Relaxed structures from a DFT study of CH2N adsorbed on Ni/Si-terminated NiSi(111)

They can include metastable forms and reference structures, such as a clean host or a free molecule. Learned potentials proposed many of the starting structures, and made any amorphous part.

A slab (CH2NNi42Si48), relaxed in rev-vdW-DF2 with the first 51 atoms held:
94
Lattice="12.2077 0 0 -3.6401 9.4845 0 0 0 22.5" pbc="T T F"
Si 10.925 0.632 6
Si 5.643 3.794 6
Si 0.36 6.955 6
Ni 10.224 2.833 6.214
Ni 4.942 5.995 6.214
Ni -0.341 9.156 6.214
Si 5.426 0.475 6.349
Si 0.144 3.637 6.349
Si 7.069 6.798 6.349
Si 1.746 1.488 6.425
Si 8.671 4.65 6.425
Si 3.389 7.811 6.425
Ni 3.874 2.291 6.56
Ni -1.409 5.453 6.56
Ni 5.516 8.614 6.56
Si 8.455 1.331 6.774
Si 3.172 4.492 6.774
Si -2.11 7.654 6.774
Ni 6.365 2.25 7.511
Ni 1.083 5.412 7.511
Ni 8.008 8.573 7.511
Ni -0.119 1.743 7.78
Ni 6.806 4.905 7.78
Ni 1.523 8.066 7.78
Si 9.998 2.662 8.517
Si 4.716 5.824 8.517
Si -0.567 8.985 8.517
Ni 2.372 1.702 8.731
Ni 9.297 4.863 8.731
Ni 4.015 8.025 8.731
Si 6.102 0.357 8.942
Si 4.499 2.505 8.866
Si 0.82 3.518 8.942
Si -0.783 5.667 8.866
Si 7.745 6.68 8.942
Si 6.142 8.828 8.866
Ni 8.229 1.16 9.077
Ni 2.947 4.321 9.077
Ni -2.336 7.483 9.077
Si 0.603 0.2 9.291
Si 7.528 3.361 9.291
Si 2.246 6.522 9.291
Ni 10.721 1.119 10.028
Ni 5.438 4.28 10.028
Ni 0.156 7.441 10.028
Ni 4.236 0.612 10.297
Ni -1.046 3.773 10.297
Ni 5.879 6.934 10.297
Si 2.147 1.531 11.033
Si 9.072 4.692 11.033
Si 3.789 7.854 11.033
Ni 6.728 0.576 11.245
Ni 1.431 3.705 11.235
Ni 8.356 6.874 11.221
Si 8.865 1.351 11.414
Si 3.567 4.486 11.418
Si -1.727 7.643 11.417
Si 5.169 2.369 11.491
Si -0.127 5.518 11.513
Si 6.816 8.688 11.481
Ni 0.391 0 11.592
Ni 7.298 3.167 11.588
Ni 2.021 6.327 11.588
Si 1.371 8.551 11.718
Si -0.344 2.227 11.793
Si 6.62 5.39 11.795
Ni -0.757 9.415 12.444
Ni 4.494 6.274 12.528
Ni 9.746 3.146 12.562
Ni 3.269 2.569 12.85
Ni 4.93 8.939 12.845
Ni -1.996 5.832 12.933
Si 1.244 3.397 13.636
Si 6.54 0.27 13.664
Ni 5.68 2.464 13.746
Si 8.188 6.622 13.66
Ni 7.359 8.856 13.709
Ni 0.44 5.648 13.758
Ni 1.28 8.079 13.848
Si 0.881 0.18 13.97
Si 9.454 1.233 14.044
Ni -0.57 1.902 13.993
Si 7.818 3.182 13.95
Si 4.229 4.346 14.015
Ni 6.417 5.005 13.977
Si 2.6 6.215 13.959
Si -0.93 7.579 14.024
Si 4.103 0.822 14.24
Si 5.844 7.222 14.214
Si -1.122 4.093 14.259
N -1.677 8.845 15.127
C 2.974 0.236 15.755
H 2.485 1.102 16.23
H -0.087 9.171 16.511

A slab (CH2NNi42Si48), relaxed in rev-vdW-DF2 with the first 51 atoms held:
94
Lattice="12.2077 0 0 -3.6401 9.4845 0 0 0 22.5" pbc="T T F"
Si 10.925 0.632 6
Si 5.643 3.794 6
Si 0.36 6.955 6
Ni 10.224 2.833 6.214
Ni 4.942 5.995 6.214
Ni -0.341 9.156 6.214
Si 5.426 0.475 6.349
Si 0.144 3.637 6.349
Si 7.069 6.798 6.349
Si 1.746 1.488 6.425
Si 8.671 4.65 6.425
Si 3.389 7.811 6.425
Ni 3.874 2.291 6.56
Ni -1.409 5.453 6.56
Ni 5.516 8.614 6.56
Si 8.455 1.331 6.774
Si 3.172 4.492 6.774
Si -2.11 7.654 6.774
Ni 6.365 2.25 7.511
Ni 1.083 5.412 7.511
Ni 8.008 8.573 7.511
Ni -0.119 1.743 7.78
Ni 6.806 4.905 7.78
Ni 1.523 8.066 7.78
Si 9.998 2.662 8.517
Si 4.716 5.824 8.517
Si -0.567 8.985 8.517
Ni 2.372 1.702 8.731
Ni 9.297 4.863 8.731
Ni 4.015 8.025 8.731
Si 6.102 0.357 8.942
Si 4.499 2.505 8.866
Si 0.82 3.518 8.942
Si -0.783 5.667 8.866
Si 7.745 6.68 8.942
Si 6.142 8.828 8.866
Ni 8.229 1.16 9.077
Ni 2.947 4.321 9.077
Ni -2.336 7.483 9.077
Si 0.603 0.2 9.291
Si 7.528 3.361 9.291
Si 2.246 6.522 9.291
Ni 10.721 1.119 10.028
Ni 5.438 4.28 10.028
Ni 0.156 7.441 10.028
Ni 4.236 0.612 10.297
Ni -1.046 3.773 10.297
Ni 5.879 6.934 10.297
Si 2.147 1.531 11.033
Si 9.072 4.692 11.033
Si 3.789 7.854 11.033
Ni 8.366 6.88 11.223
Ni 6.705 0.567 11.3
Ni 1.42 3.736 11.312
Si 8.867 1.335 11.428
Si 5.208 2.392 11.372
Si 3.572 4.547 11.393
Si -1.699 7.69 11.43
Si -0.132 5.551 11.48
Ni 2.021 6.326 11.544
Si 6.808 8.686 11.508
Ni 0.376 0.003 11.567
Ni 7.343 3.174 11.574
Si -0.318 2.207 11.793
Si 6.605 5.392 11.804
Si 1.302 8.532 11.815
Ni 9.809 3.147 12.543
Ni 2.833 0.006 12.593
Ni 3.352 2.581 12.647
Ni 4.41 6.266 12.711
Ni -2.008 5.79 12.868
Ni 4.913 8.925 12.875
Ni 5.812 2.465 13.555
Si 8.177 6.629 13.621
Si 6.508 0.234 13.69
Ni 0.459 5.735 13.697
Ni 7.354 8.882 13.736
Si 1.251 3.515 13.758
Si 0.913 0.118 13.921
Si 7.898 3.226 13.93
Si 2.51 6.698 13.863
Si 9.511 1.257 14.032
Ni -0.485 1.931 14.006
Si 4.318 4.218 13.955
Ni 6.43 5.025 14.007
Si -1.14 7.597 14.044
Ni 1.004 8.319 14.034
Si 4.122 1.067 14.291
Si -1.117 4.134 14.282
Si 5.858 7.256 14.299
N 2.837 3.35 14.624
C 3.164 2.216 15.548
H 2.232 1.773 15.93
H 3.765 2.571 16.398

A slab (CH2NNi42Si48), relaxed in rev-vdW-DF2 with the first 51 atoms held:
94
Lattice="12.2077 0 0 -3.6401 9.4845 0 0 0 22.5" pbc="T T F"
Si 10.925 0.632 6
Si 5.643 3.794 6
Si 0.36 6.955 6
Ni 10.224 2.833 6.214
Ni 4.942 5.995 6.214
Ni -0.341 9.156 6.214
Si 5.426 0.475 6.349
Si 0.144 3.637 6.349
Si 7.069 6.798 6.349
Si 1.746 1.488 6.425
Si 8.671 4.65 6.425
Si 3.389 7.811 6.425
Ni 3.874 2.291 6.56
Ni -1.409 5.453 6.56
Ni 5.516 8.614 6.56
Si 8.455 1.331 6.774
Si 3.172 4.492 6.774
Si -2.11 7.654 6.774
Ni 6.365 2.25 7.511
Ni 1.083 5.412 7.511
Ni 8.008 8.573 7.511
Ni -0.119 1.743 7.78
Ni 6.806 4.905 7.78
Ni 1.523 8.066 7.78
Si 9.998 2.662 8.517
Si 4.716 5.824 8.517
Si -0.567 8.985 8.517
Ni 2.372 1.702 8.731
Ni 9.297 4.863 8.731
Ni 4.015 8.025 8.731
Si 6.102 0.357 8.942
Si 4.499 2.505 8.866
Si 0.82 3.518 8.942
Si -0.783 5.667 8.866
Si 7.745 6.68 8.942
Si 6.142 8.828 8.866
Ni 8.229 1.16 9.077
Ni 2.947 4.321 9.077
Ni -2.336 7.483 9.077
Si 0.603 0.2 9.291
Si 7.528 3.361 9.291
Si 2.246 6.522 9.291
Ni 10.721 1.119 10.028
Ni 5.438 4.28 10.028
Ni 0.156 7.441 10.028
Ni 4.236 0.612 10.297
Ni -1.046 3.773 10.297
Ni 5.879 6.934 10.297
Si 2.147 1.531 11.033
Si 9.072 4.692 11.033
Si 3.789 7.854 11.033
Ni 1.451 3.724 11.202
Ni 8.373 6.868 11.216
Ni 6.682 0.572 11.438
Si 8.845 1.335 11.424
Si 5.16 2.389 11.426
Si 3.579 4.509 11.398
Si -1.701 7.656 11.414
Si -0.109 5.524 11.501
Si 6.845 8.685 11.463
Ni 0.395 0.008 11.577
Ni 7.319 3.164 11.581
Ni 2.028 6.319 11.574
Si -0.291 2.236 11.771
Si 6.607 5.387 11.796
Si 1.295 8.509 11.795
Ni 4.484 6.28 12.534
Ni -0.81 9.456 12.545
Ni 9.774 3.144 12.555
Ni 3.253 2.649 12.808
Ni 4.959 8.882 12.788
Ni -2.002 5.785 12.857
Ni 5.675 2.656 13.588
Si 1.273 3.488 13.617
Si 8.188 6.629 13.627
Ni 0.433 5.695 13.732
Ni 7.364 8.849 13.723
Si 9.623 1.201 13.934
Si 2.57 6.437 13.941
Si 0.931 0.005 13.966
Si 6.643 0.012 13.966
Si 4.303 0.936 14.031
Ni -0.43 1.869 13.957
Si 7.861 3.276 13.963
Si 4.178 4.431 14.042
Ni 6.402 5.066 13.999
Ni 1.092 8.169 14.005
Si -1.1 7.561 14.052
Si -1.083 4.067 14.229
Si 5.822 7.257 14.245
N 8.366 1.887 14.964
C 7.412 0.928 15.527
H 6.634 1.432 16.12
H 7.938 0.199 16.171
